Relaxed structures: Fm-3m ThP(100) on F-43m GaSb(110)

3 cells of ThP(100) on 2 of GaSb(110), with [011] along [1-10]; the film is strained by +4.4% and −1.6% in the plane and −0.1% along its normal. The learned potential PET-MAD placed the film on the substrate, for up to three pairs of terminations. DFT then relaxed up to 6 Å on each side of the interface, with the rest of the substrate held and the rest of the film rigid, and the same atoms of each slab alone.

The interface (22 Ga, 12 P, 22 Sb and 12 Th atoms), relaxed in r2SCAN+rVV10:
68
Lattice="4.3202 0 0 0 12.2194 0 0 0 48" pbc="T T F"
Sb 2.155 1.736 7.298
Sb 2.155 7.846 7.298
Ga 4.313 0.458 8.078
Ga 4.313 6.568 8.078
Ga 2.165 3.026 9.636
Ga 2.165 9.136 9.636
Sb 0.003 4.568 9.764
Sb 0.003 10.677 9.764
Ga 0.003 0.015 11.907
Sb 2.163 1.552 11.871
Ga 0.003 6.124 11.907
Sb 2.163 7.662 11.871
Ga 2.16 3.055 14.052
Sb 0 4.582 14.052
Ga 2.16 9.165 14.052
Sb 0 10.692 14.052
Ga 0 0 16.212
Sb 2.16 1.527 16.212
Ga 0 6.11 16.212
Sb 2.16 7.637 16.212
Ga 2.16 3.055 18.372
Sb 0 4.582 18.372
Ga 2.16 9.165 18.372
Sb 0 10.692 18.372
Ga 0 0 20.533
Sb 2.16 1.527 20.533
Ga 0 6.11 20.533
Sb 2.16 7.637 20.533
Ga 2.16 3.055 22.693
Sb 0 4.582 22.693
Ga 2.16 9.165 22.693
Sb 0 10.692 22.693
Ga 4.319 0.019 24.849
Sb 2.158 1.548 24.846
Sb 2.158 7.564 24.785
Ga 4.318 6.043 24.926
Ga 2.157 9.252 26.757
Ga 2.157 3.035 27.033
Sb 4.317 10.734 27.008
Sb 4.317 4.579 27.189
Sb 2.156 7.905 29.017
Sb 2.156 1.501 29.184
Ga 4.316 6.286 29.299
Ga 4.316 12.075 29.354
P 4.316 5.329 31.699
Th 2.156 11.456 31.716
Th 2.155 3.236 31.92
Th 2.155 7.409 32.026
P 4.316 9.409 32.039
P 4.316 1.287 32.103
P 2.155 11.464 34.727
P 2.155 3.331 34.795
Th 4.315 1.282 34.906
Th 4.315 5.36 34.876
P 2.155 7.384 34.856
Th 4.315 9.438 34.899
P 4.316 1.281 37.758
Th 2.157 3.319 37.752
P 4.316 5.354 37.758
Th 2.157 7.392 37.752
P 4.316 9.428 37.758
Th 2.157 11.465 37.752
Th 0.001 1.278 40.517
Th 0.001 5.351 40.517
Th 0.001 9.424 40.517
P 2.163 3.314 40.73
P 2.163 7.388 40.73
P 2.163 11.461 40.73

The strained slab of Fm-3m ThP(100) alone (12 P and 12 Th atoms), relaxed in r2SCAN+rVV10:
24
Lattice="4.3202 0 0 0 12.2194 0 0 0 22.4" pbc="T T F"
P 4.316 1.286 6.78
P 4.316 5.359 6.78
P 4.316 9.432 6.78
Th 2.156 3.322 6.991
Th 2.156 7.396 6.991
Th 2.156 11.469 6.991
Th 4.314 1.287 9.791
P 2.153 3.324 9.753
Th 4.314 5.36 9.791
P 2.153 7.397 9.753
Th 4.314 9.433 9.791
P 2.153 11.47 9.754
Th 2.152 3.325 12.649
Th 2.152 7.399 12.649
Th 2.152 11.472 12.649
P 4.311 1.288 12.655
P 4.311 5.361 12.655
P 4.311 9.434 12.655
Th 4.316 1.284 15.414
Th 4.316 5.357 15.414
Th 4.316 9.43 15.414
P 2.158 3.321 15.627
P 2.158 7.394 15.627
P 2.158 11.467 15.627
